Relaxed structures from a DFT study of iPr-dad adsorbed on Ni-terminated δ-Ni2Si(100) (axes b < a < c)

They can include metastable forms and reference structures, such as a clean host or a free molecule. Learned potentials proposed many of the starting structures, and made any amorphous part.

A slab (C8H16N2Ni72Si36), relaxed in rev-vdW-DF2 with the first 48 atoms held:
134
Lattice="13.1821 0 0 -5.6624 11.904 0 0 0 25" pbc="T T F"
Ni -0.02 1.707 6
Ni 10.021 3.691 6
Ni 6.881 5.675 6
Ni 3.74 7.659 6
Ni 0.599 9.643 6
Ni -2.542 11.627 6
Ni 4.464 1.849 6.646
Ni 1.323 3.833 6.646
Ni -1.818 5.817 6.646
Ni 8.223 7.801 6.646
Ni 5.083 9.785 6.646
Ni 1.942 11.769 6.646
Si 8.826 1.8 6.872
Si 5.686 3.784 6.872
Si 2.545 5.768 6.872
Si -0.596 7.752 6.872
Si -3.737 9.736 6.872
Si 6.305 11.72 6.872
Si 2.235 1.8 7.232
Si -0.905 3.784 7.232
Si 9.136 5.768 7.232
Si 5.995 7.752 7.232
Si 2.854 9.736 7.232
Si -0.286 11.72 7.232
Ni 11.055 1.849 7.459
Ni 7.914 3.833 7.459
Ni 4.773 5.817 7.459
Ni 1.632 7.801 7.459
Ni -1.508 9.785 7.459
Ni -4.649 11.769 7.459
Ni 6.571 1.707 8.104
Ni 3.43 3.691 8.104
Ni 0.289 5.675 8.104
Ni -2.851 7.659 8.104
Ni 7.19 9.643 8.104
Ni 4.049 11.627 8.104
Ni 3.47 0.277 8.508
Ni 0.33 2.261 8.508
Ni 10.371 4.245 8.508
Ni 7.23 6.229 8.508
Ni 4.09 8.213 8.508
Ni 0.949 10.197 8.508
Ni 12.169 0.135 9.154
Ni 9.028 2.119 9.154
Ni 5.887 4.103 9.154
Ni 2.747 6.087 9.154
Ni -0.394 8.071 9.154
Ni -3.535 10.055 9.154
Si 1.516 4.139 9.229
Si 7.809 0.184 9.357
Si 4.669 2.166 9.351
Si -1.619 6.138 9.351
Si 8.423 8.123 9.357
Si 5.285 10.105 9.353
Si 1.187 0.139 9.781
Si 11.228 2.123 9.781
Si 8.106 4.106 9.795
Si 4.956 6.097 9.784
Si 1.806 8.086 9.784
Si -1.345 10.075 9.795
Ni 5.558 0.105 9.92
Ni 2.422 2.089 9.902
Ni -0.724 4.076 9.903
Ni 9.32 6.056 9.92
Ni 6.173 8.035 9.926
Ni 3.034 10.018 9.926
Ni 10.026 0.22 10.527
Ni 6.89 2.218 10.536
Ni -2.527 8.167 10.536
Ni 7.504 10.14 10.527
Ni 3.774 4.196 10.555
Ni 0.597 6.202 10.555
Ni 6.915 5.705 11.04
Ni 0.611 9.687 11.04
Ni 0.019 1.77 11.068
Ni 10.086 3.741 11.068
Ni 3.758 7.687 11.052
Ni -2.525 11.707 11.068
Ni 1.345 3.869 11.424
Ni 4.381 1.853 11.582
Ni -1.779 5.744 11.582
Ni 8.205 7.762 11.586
Ni 5.062 9.753 11.579
Ni 1.915 11.736 11.586
Si 2.537 5.755 12.099
Ni 11.009 1.778 12.188
Si 5.655 3.7 12.222
Ni 7.915 3.785 12.216
Si 9.148 5.737 12.234
Ni 4.776 5.772 12.244
Si -0.658 7.688 12.223
Si 5.977 7.723 12.25
Ni 1.59 7.784 12.244
Si 2.837 9.707 12.25
Ni -1.552 9.765 12.216
Ni -4.694 11.697 12.188
Si -0.319 11.717 12.234
Si 8.758 1.694 12.337
Si 2.077 1.811 12.26
Si -0.827 3.646 12.261
Si -3.802 9.629 12.337
Si 6.24 11.618 12.311
Ni 6.517 1.665 12.889
Ni -2.866 7.593 12.889
Ni 7.149 9.58 12.908
Ni 4.01 11.563 12.908
Ni 3.38 3.71 12.957
Ni 0.329 5.638 12.957
N 2.336 2.395 14.033
N -0.41 4.131 14.034
H 3.306 0.58 14.3
H 10.717 4.241 14.299
C 2.109 3.691 14.515
C 0.858 4.481 14.516
C 2.954 1.387 14.965
C -1.586 4.26 14.965
H 4.895 2.363 15.088
H -1.515 6.431 15.101
H 1.012 0.449 15.245
H 11.562 2.102 15.233
H 2.698 3.926 15.411
H 0.818 5.115 15.41
C 4.15 1.899 15.756
C 11.564 3.015 15.848
C -1.627 5.556 15.763
C 1.843 0.835 15.855
H 4.628 1.047 16.259
H -2.605 5.629 16.262
H 2.233 0.009 16.469
H 1.455 1.615 16.53
H 3.869 2.625 16.535
H -0.745 2.986 16.52
H 10.653 3.018 16.465
H -0.855 5.601 16.546

A slab (C8H16N2Ni72Si36), relaxed in rev-vdW-DF2 with the first 48 atoms held:
134
Lattice="13.1821 0 0 -5.6624 11.904 0 0 0 25" pbc="T T F"
Ni -0.02 1.707 6
Ni 10.021 3.691 6
Ni 6.881 5.675 6
Ni 3.74 7.659 6
Ni 0.599 9.643 6
Ni -2.542 11.627 6
Ni 4.464 1.849 6.646
Ni 1.323 3.833 6.646
Ni -1.818 5.817 6.646
Ni 8.223 7.801 6.646
Ni 5.083 9.785 6.646
Ni 1.942 11.769 6.646
Si 8.826 1.8 6.872
Si 5.686 3.784 6.872
Si 2.545 5.768 6.872
Si -0.596 7.752 6.872
Si -3.737 9.736 6.872
Si 6.305 11.72 6.872
Si 2.235 1.8 7.232
Si -0.905 3.784 7.232
Si 9.136 5.768 7.232
Si 5.995 7.752 7.232
Si 2.854 9.736 7.232
Si -0.286 11.72 7.232
Ni 11.055 1.849 7.459
Ni 7.914 3.833 7.459
Ni 4.773 5.817 7.459
Ni 1.632 7.801 7.459
Ni -1.508 9.785 7.459
Ni -4.649 11.769 7.459
Ni 6.571 1.707 8.104
Ni 3.43 3.691 8.104
Ni 0.289 5.675 8.104
Ni -2.851 7.659 8.104
Ni 7.19 9.643 8.104
Ni 4.049 11.627 8.104
Ni 3.47 0.277 8.508
Ni 0.33 2.261 8.508
Ni 10.371 4.245 8.508
Ni 7.23 6.229 8.508
Ni 4.09 8.213 8.508
Ni 0.949 10.197 8.508
Ni 12.169 0.135 9.154
Ni 9.028 2.119 9.154
Ni 5.887 4.103 9.154
Ni 2.747 6.087 9.154
Ni -0.394 8.071 9.154
Ni -3.535 10.055 9.154
Si -1.611 6.117 9.34
Si 8.413 8.101 9.263
Si 5.264 10.101 9.34
Si 7.803 0.191 9.38
Si 4.668 2.173 9.374
Si 1.532 4.152 9.38
Si 1.211 0.177 9.728
Si -1.312 10.098 9.729
Si 11.244 2.136 9.79
Si 8.092 4.115 9.793
Si 4.952 6.099 9.793
Si 1.81 8.095 9.79
Ni -0.716 4.064 9.949
Ni 9.321 6.064 9.915
Ni 6.184 8.046 9.915
Ni 3.026 10.027 9.948
Ni 5.566 0.114 9.952
Ni 2.423 2.099 9.952
Ni 10.011 0.253 10.521
Ni 6.9 2.228 10.545
Ni 3.759 4.212 10.545
Ni 0.639 6.173 10.521
Ni -2.442 8.18 10.556
Ni 7.484 10.237 10.555
Ni 10.06 3.769 11.034
Ni 3.793 7.727 11.034
Ni -2.53 11.647 11.001
Ni 0.055 1.629 11.094
Ni 6.912 5.726 11.054
Ni 0.496 9.677 11.095
Ni 8.218 7.793 11.492
Ni 4.44 1.812 11.604
Ni 1.284 3.785 11.615
Ni -1.873 5.835 11.59
Ni 5.122 9.743 11.589
Ni 1.915 11.713 11.615
Si -3.744 9.725 11.69
Si -0.626 7.716 12.056
Si 6.286 11.677 12.054
Ni 11.026 1.843 12.186
Ni 7.901 3.801 12.215
Ni 4.749 5.792 12.215
Ni 1.639 7.772 12.186
Si 8.764 1.703 12.32
Si 2.226 1.754 12.292
Si 5.637 3.707 12.313
Si -0.939 3.794 12.284
Si 2.485 5.67 12.321
Si 9.107 5.78 12.264
Si 6.019 7.731 12.263
Si 2.878 9.71 12.284
Si -0.324 11.692 12.292
Ni -1.629 9.817 12.565
Ni -4.569 11.674 12.566
Ni 6.536 1.66 12.91
Ni 3.403 3.639 12.91
Ni 0.236 5.678 12.87
Ni 4.075 11.58 12.87
Ni -2.957 7.733 12.982
Ni 7.301 9.579 12.981
N -2.233 9.096 14.296
N -4.963 10.819 14.297
H 12.728 0.618 14.606
H -0.2 8.783 14.605
C -3.493 8.747 14.711
C 8.446 9.531 14.711
H -1.375 6.613 15.193
C -1.106 8.778 15.235
H 5.599 10.531 15.171
C 7.443 11.697 15.234
H -3.537 7.988 15.504
H 7.78 9.164 15.504
H 1.752 0.863 15.728
H -0.917 10.892 15.709
C -1.185 7.416 15.924
C 6.24 11.041 15.91
C 0.914 0.371 16.244
C -1.004 9.93 16.234
H -0.218 7.214 16.407
H 5.641 11.826 16.394
H -1.957 7.375 16.706
H 6.526 10.32 16.69
H 0.412 1.112 16.883
H -0.118 9.798 16.873
H -1.896 9.964 16.881
H -4.343 11.479 16.89

A slab (C8H16N2Ni72Si36), relaxed in rev-vdW-DF2 with the first 48 atoms held:
134
Lattice="13.1821 0 0 -5.6624 11.904 0 0 0 25" pbc="T T F"
Ni -0.02 1.707 6
Ni 10.021 3.691 6
Ni 6.881 5.675 6
Ni 3.74 7.659 6
Ni 0.599 9.643 6
Ni -2.542 11.627 6
Ni 4.464 1.849 6.646
Ni 1.323 3.833 6.646
Ni -1.818 5.817 6.646
Ni 8.223 7.801 6.646
Ni 5.083 9.785 6.646
Ni 1.942 11.769 6.646
Si 8.826 1.8 6.872
Si 5.686 3.784 6.872
Si 2.545 5.768 6.872
Si -0.596 7.752 6.872
Si -3.737 9.736 6.872
Si 6.305 11.72 6.872
Si 2.235 1.8 7.232
Si -0.905 3.784 7.232
Si 9.136 5.768 7.232
Si 5.995 7.752 7.232
Si 2.854 9.736 7.232
Si -0.286 11.72 7.232
Ni 11.055 1.849 7.459
Ni 7.914 3.833 7.459
Ni 4.773 5.817 7.459
Ni 1.632 7.801 7.459
Ni -1.508 9.785 7.459
Ni -4.649 11.769 7.459
Ni 6.571 1.707 8.104
Ni 3.43 3.691 8.104
Ni 0.289 5.675 8.104
Ni -2.851 7.659 8.104
Ni 7.19 9.643 8.104
Ni 4.049 11.627 8.104
Ni 3.47 0.277 8.508
Ni 0.33 2.261 8.508
Ni 10.371 4.245 8.508
Ni 7.23 6.229 8.508
Ni 4.09 8.213 8.508
Ni 0.949 10.197 8.508
Ni 12.169 0.135 9.154
Ni 9.028 2.119 9.154
Ni 5.887 4.103 9.154
Ni 2.747 6.087 9.154
Ni -0.394 8.071 9.154
Ni -3.535 10.055 9.154
Si 7.811 0.183 9.348
Si 4.679 2.177 9.342
Si 1.517 4.164 9.331
Si -1.616 6.14 9.347
Si 8.423 8.124 9.357
Si 5.288 10.1 9.362
Si 1.196 0.137 9.792
Si 11.24 2.125 9.777
Si 8.083 4.112 9.775
Si 4.942 6.075 9.799
Si 1.81 8.081 9.789
Si -1.335 10.066 9.788
Ni 5.562 0.105 9.901
Ni 2.426 2.098 9.856
Ni -0.729 4.074 9.917
Ni 9.319 6.057 9.915
Ni 6.172 8.03 9.932
Ni 3.037 10.025 9.934
Ni 10.048 0.232 10.532
Ni 0.608 6.191 10.532
Ni -2.53 8.179 10.538
Ni 7.514 10.155 10.54
Ni 6.89 2.186 10.582
Ni 3.694 4.194 10.591
Ni 0.022 1.745 11.033
Ni 10.069 3.719 11.037
Ni 3.769 7.689 11.045
Ni 0.621 9.686 11.045
Ni 6.9 5.722 11.058
Ni -2.48 11.713 11.064
Ni 4.514 1.882 11.563
Ni 1.292 3.804 11.55
Ni -1.831 5.795 11.573
Ni 8.206 7.768 11.585
Ni 5.06 9.743 11.592
Ni 1.91 11.749 11.582
Si 2.236 1.769 12.113
Ni 7.892 3.786 12.114
Si 8.816 1.705 12.168
Ni 11.069 1.796 12.213
Si -0.923 3.765 12.249
Si 9.134 5.743 12.227
Ni 4.743 5.762 12.225
Ni 1.608 7.761 12.211
Ni -1.539 9.761 12.218
Ni -4.661 11.725 12.222
Si -0.296 11.704 12.217
Si 2.483 5.674 12.284
Si -0.651 7.675 12.302
Si 5.977 7.711 12.265
Si -3.795 9.637 12.318
Si 2.833 9.714 12.259
Si 6.255 11.61 12.317
Si 5.612 3.711 12.584
Ni 0.258 5.624 12.896
Ni -2.88 7.603 12.909
Ni 7.159 9.578 12.911
Ni 4.013 11.58 12.896
Ni 3.35 3.611 13.006
Ni 6.594 1.584 13.09
N 6.221 3.133 14.28
H 7.706 4.58 14.333
H 1.235 2.978 14.603
N 3.286 2.68 14.687
C 5.646 2.014 14.886
H 1.616 0.525 15.108
H 8.743 2.42 15.135
C 7.191 3.947 15.081
C 4.235 1.922 15.168
C 1.958 2.664 15.373
H 5.667 5.459 15.435
H 6.263 1.52 15.645
C 8.246 3.13 15.814
H 3.983 1.17 15.927
C 1.521 1.295 15.89
C 6.383 4.852 16.01
H 2.261 4.709 16.05
H 0.461 1.351 16.176
H 9.012 3.815 16.206
C 1.97 3.733 16.466
H 7.059 5.53 16.552
H 7.829 2.577 16.67
H 5.824 4.256 16.749
H 2.083 0.972 16.78
H 0.968 3.829 16.91
H 2.681 3.465 17.264

A slab (C8H16N2Ni72Si36), relaxed in rev-vdW-DF2 with the first 48 atoms held:
134
Lattice="13.1821 0 0 -5.6624 11.904 0 0 0 25" pbc="T T F"
Ni -0.02 1.707 6
Ni 10.021 3.691 6
Ni 6.881 5.675 6
Ni 3.74 7.659 6
Ni 0.599 9.643 6
Ni -2.542 11.627 6
Ni 4.464 1.849 6.646
Ni 1.323 3.833 6.646
Ni -1.818 5.817 6.646
Ni 8.223 7.801 6.646
Ni 5.083 9.785 6.646
Ni 1.942 11.769 6.646
Si 8.826 1.8 6.872
Si 5.686 3.784 6.872
Si 2.545 5.768 6.872
Si -0.596 7.752 6.872
Si -3.737 9.736 6.872
Si 6.305 11.72 6.872
Si 2.235 1.8 7.232
Si -0.905 3.784 7.232
Si 9.136 5.768 7.232
Si 5.995 7.752 7.232
Si 2.854 9.736 7.232
Si -0.286 11.72 7.232
Ni 11.055 1.849 7.459
Ni 7.914 3.833 7.459
Ni 4.773 5.817 7.459
Ni 1.632 7.801 7.459
Ni -1.508 9.785 7.459
Ni -4.649 11.769 7.459
Ni 6.571 1.707 8.104
Ni 3.43 3.691 8.104
Ni 0.289 5.675 8.104
Ni -2.851 7.659 8.104
Ni 7.19 9.643 8.104
Ni 4.049 11.627 8.104
Ni 3.47 0.277 8.508
Ni 0.33 2.261 8.508
Ni 10.371 4.245 8.508
Ni 7.23 6.229 8.508
Ni 4.09 8.213 8.508
Ni 0.949 10.197 8.508
Ni 12.169 0.135 9.154
Ni 9.028 2.119 9.154
Ni 5.887 4.103 9.154
Ni 2.747 6.087 9.154
Ni -0.394 8.071 9.154
Ni -3.535 10.055 9.154
Si 7.799 0.194 9.331
Si 8.422 8.119 9.329
Si 5.289 10.095 9.291
Si 4.665 2.171 9.36
Si 1.526 4.153 9.359
Si -1.609 6.135 9.351
Si 1.193 0.143 9.791
Si 11.227 2.123 9.788
Si 8.082 4.121 9.799
Si 4.948 6.092 9.784
Si 1.809 8.072 9.794
Si -1.328 10.063 9.782
Ni 5.554 0.105 9.925
Ni 2.417 2.084 9.926
Ni -0.723 4.066 9.926
Ni 9.32 6.061 9.905
Ni 6.176 8.034 9.928
Ni 3.036 10.03 9.864
Ni 6.889 2.224 10.531
Ni 3.746 4.193 10.531
Ni 0.615 6.185 10.541
Ni -2.53 8.172 10.535
Ni 10.019 0.21 10.564
Ni 7.513 10.154 10.557
Ni 0.008 1.738 11.046
Ni 10.047 3.731 11.035
Ni 0.637 9.685 11.028
Ni -2.512 11.655 11.046
Ni 6.904 5.746 11.078
Ni 3.769 7.704 11.076
Ni 5.093 9.753 11.5
Ni 4.447 1.814 11.59
Ni 1.303 3.798 11.586
Ni -1.837 5.786 11.579
Ni 8.16 7.814 11.552
Ni 1.939 11.734 11.554
Si 2.838 9.691 12.141
Ni 11.029 1.808 12.207
Ni 7.892 3.789 12.219
Ni 4.731 5.751 12.195
Si 9.114 5.751 12.201
Ni 1.593 7.757 12.233
Si -3.747 9.668 12.179
Ni -1.496 9.734 12.213
Si 6.27 11.642 12.201
Ni -4.661 11.731 12.246
Si 8.778 1.698 12.258
Si 2.221 1.771 12.252
Si 5.634 3.684 12.332
Si -0.924 3.752 12.253
Si 2.478 5.675 12.32
Si -0.658 7.643 12.342
Si 5.884 7.738 12.324
Si -0.282 11.691 12.253
Ni 6.556 1.643 12.893
Ni 3.395 3.634 12.907
Ni 0.251 5.609 12.914
Ni -2.904 7.616 12.883
Ni 4.064 11.508 12.938
Ni 7.202 9.648 12.987
H 7.243 6.302 14.131
N 6.391 8.199 14.091
C 6.316 9.48 14.724
N 4.194 10.856 14.702
H 9.07 7.932 14.775
H 8.095 0.031 14.904
C 7.056 7.098 14.871
H 1.87 9.516 15.077
C 5.064 10.076 15.248
H 5.106 6.283 15.377
C 8.386 7.462 15.514
H 7.052 9.531 15.54
C 3.036 11.289 15.562
H 8.866 6.543 15.881
C 6.04 6.571 15.883
C 2.174 10.095 15.964
H 4.924 9.854 16.319
H 9.816 1.052 16.393
H 6.446 5.682 16.39
H 8.286 8.15 16.368
H 1.263 10.449 16.466
H 5.811 7.328 16.65
C 9.177 0.228 16.741
H 2.707 9.421 16.653
H 8.307 0.658 17.258
H 4.079 11.534 17.473
